Relaxed structures from a DFT study of the etch step (*O)3Si(OH) + HF(g) + HF(g) → (*O)2SiF(OH) + *OH + HF(g) (HF breaking the Si-O back bond, with a second HF as the proton's relay) on amorphous SiO2 with 1.4 free OH per nm²

They can include metastable forms, forms that only their symmetry keeps from distorting, and reference structures, such as a clean host or a free molecule. Many lattices were held, and may come from another functional. Learned potentials proposed many of the starting structures, and made any amorphous part.

A slab (1 F, 9 H, 58 O and 29 Si atoms), relaxed in r2SCAN+rVV10 with the first 34 atoms held:
97
Lattice="12.0481 0 0 -0.1842 12.0409 0 0 0 27.5" pbc="T T F"
H 6.495 8.504 6
H 1.397 2.37 6.221
H 5.891 4.253 6.189
H 11.44 11.547 6.236
O 0.269 11.59 6.618
O 0.771 2.226 6.933
O 8.161 3.645 7.092
H 10.634 4.226 7.212
Si 6.606 3.958 7.436
Si 6.571 8.685 7.449
Si 0.771 0.764 7.654
O 7.192 10.182 7.744
H 2.94 4.14 7.884
Si 9.444 3.98 8.027
O 5.941 2.668 8.148
O 7.549 7.546 8.092
O 5.076 8.57 8.086
O 2.237 0.405 8.21
O 6.488 5.182 8.481
O 9.145 0.083 8.704
O 11.695 0.874 8.784
O 9.067 5.368 8.81
O 3.884 10.753 8.875
O 9.703 2.679 8.951
Si 7.654 6.183 8.968
Si 7.948 10.878 9
Si 3.326 0.06 9.346
Si 10.2 1.178 9.301
Si 4.285 9.267 9.312
O 8.806 9.659 9.647
O 2.968 8.441 9.835
O 6.863 11.426 10.101
O 5.329 9.28 10.562
O 2.308 11.819 10.685
Si 2.956 4.312 9.372
Si 5.328 2.521 9.631
O 2.97 5.898 9.618
O 4.474 1.155 9.653
O 4.333 3.727 9.993
O 1.743 3.639 10.228
O 7.334 6.424 10.53
O 6.582 2.657 10.643
Si 2.817 7.081 10.682
O 10.478 1.08 10.866
Si 9.126 9.504 11.292
O 1.394 6.929 11.452
O 9.156 3.252 11.559
Si 7.726 2.506 11.746
O 4.072 7.159 11.724
Si 7.096 11.621 11.674
O 8.137 0.938 11.815
O 11.775 3.203 11.829
Si 1.335 3.359 11.787
O 8.984 7.961 11.782
O 10.546 10.088 11.822
Si 10.453 2.307 11.914
Si 7.686 6.997 11.991
Si 5.051 8.447 11.954
O 7.975 10.337 12.088
Si 2.045 0.306 12.17
O 2.02 1.946 12.243
O 6.445 7.895 12.548
O 0.387 11.785 12.567
O 1.728 4.673 12.714
O 5.837 11.932 12.653
Si 1.119 6.21 12.895
O 4.368 9.472 12.966
O 7.877 5.803 13.068
Si 11.365 10.683 13.117
O 7.188 2.916 13.185
O 2.959 11.776 13.221
O 10.241 1.543 13.302
O 11.611 6.009 13.352
O 0.165 9.471 13.786
O 1.735 7.276 13.971
Si 3.708 10.545 13.97
Si 9.373 0.525 14.238
O 10.288 11.328 14.214
Si 6.314 0.066 14.283
O 7.746 11.733 14.329
O 11.098 3.773 14.647
Si 10.983 5.372 14.711
Si 7.936 5.604 14.699
Si 1.324 8.718 14.671
Si 7.458 2.612 14.755
O 2.611 9.709 14.807
H 6.678 7.425 14.947
O 4.944 11.163 14.879
O 6.243 1.53 15.026
H 10.434 3.195 15.046
O 9.498 5.873 15.052
O 8.842 1.817 15.205
O 7.531 4.13 15.316
O 6.961 6.649 15.439
F 11.891 5.894 15.914
O 0.81 8.483 16.176
H 0.43 7.623 16.381

A slab (1 F, 9 H, 58 O and 29 Si atoms), relaxed in r2SCAN+rVV10 with the first 34 atoms held:
97
Lattice="12.0481 0 0 -0.1842 12.0409 0 0 0 27.5" pbc="T T F"
H 6.495 8.504 6
H 1.397 2.37 6.221
H 5.891 4.253 6.189
H 11.44 11.547 6.235
O 0.269 11.591 6.618
O 0.771 2.226 6.933
O 8.161 3.645 7.092
H 10.633 4.226 7.212
Si 6.606 3.958 7.436
Si 6.571 8.685 7.449
Si 0.771 0.764 7.654
O 7.192 10.182 7.743
H 2.94 4.14 7.884
Si 9.444 3.98 8.027
O 5.941 2.668 8.148
O 7.549 7.546 8.092
O 5.076 8.57 8.086
O 2.237 0.405 8.21
O 6.488 5.182 8.481
O 9.145 0.083 8.704
O 11.695 0.874 8.784
O 9.067 5.368 8.81
O 3.884 10.753 8.875
O 9.703 2.679 8.951
Si 7.654 6.183 8.968
Si 7.948 10.878 9
Si 3.326 0.06 9.347
Si 10.2 1.178 9.301
Si 4.285 9.267 9.312
O 8.806 9.659 9.647
O 2.968 8.441 9.835
O 6.863 11.426 10.101
O 5.329 9.28 10.562
O 2.308 11.819 10.685
Si 2.951 4.302 9.367
O 4.472 1.153 9.649
Si 5.326 2.516 9.628
O 2.971 5.891 9.583
O 4.326 3.718 9.996
O 1.729 3.639 10.226
O 7.339 6.417 10.535
O 6.578 2.629 10.639
Si 2.834 7.067 10.654
O 10.472 1.095 10.875
Si 9.118 9.485 11.292
O 1.41 6.926 11.415
O 9.134 3.25 11.541
Si 7.716 2.492 11.748
O 4.091 7.122 11.69
Si 7.09 11.601 11.675
O 8.128 0.921 11.85
Si 1.33 3.359 11.787
O 8.98 7.945 11.787
O 10.54 10.081 11.815
Si 10.435 2.323 11.925
O 11.77 3.209 11.879
Si 5.041 8.429 11.94
Si 7.665 6.998 12.008
O 7.973 10.322 12.084
Si 2.034 0.306 12.164
O 2.023 1.947 12.241
O 6.436 7.916 12.531
O 0.358 11.814 12.539
O 5.806 11.881 12.628
O 1.731 4.677 12.704
Si 1.108 6.207 12.845
O 4.278 9.433 12.92
O 7.821 5.81 13.095
Si 11.332 10.723 13.097
O 7.167 2.91 13.179
O 11.583 6.035 13.205
O 2.913 11.746 13.238
O 10.211 1.627 13.348
O 0.152 9.541 13.809
O 1.7 7.288 13.938
Si 3.685 10.507 13.955
Si 9.322 0.565 14.233
O 10.257 11.376 14.185
Si 6.284 0.008 14.258
O 7.718 11.709 14.309
Si 1.303 8.73 14.623
Si 8.019 5.408 14.669
Si 10.883 6.076 14.676
Si 7.357 2.566 14.755
O 9.612 5.099 14.776
O 2.607 9.672 14.832
F 10.344 7.566 14.861
O 4.931 11.088 14.86
O 6.142 1.475 14.975
O 8.726 1.786 15.221
O 7.292 4.08 15.332
O 7.504 6.685 15.517
O 11.907 5.696 15.858
O 0.75 8.354 16.114
H 0.416 6.43 16.16
H -0.106 8.727 16.344
H 7.2 6.538 16.415
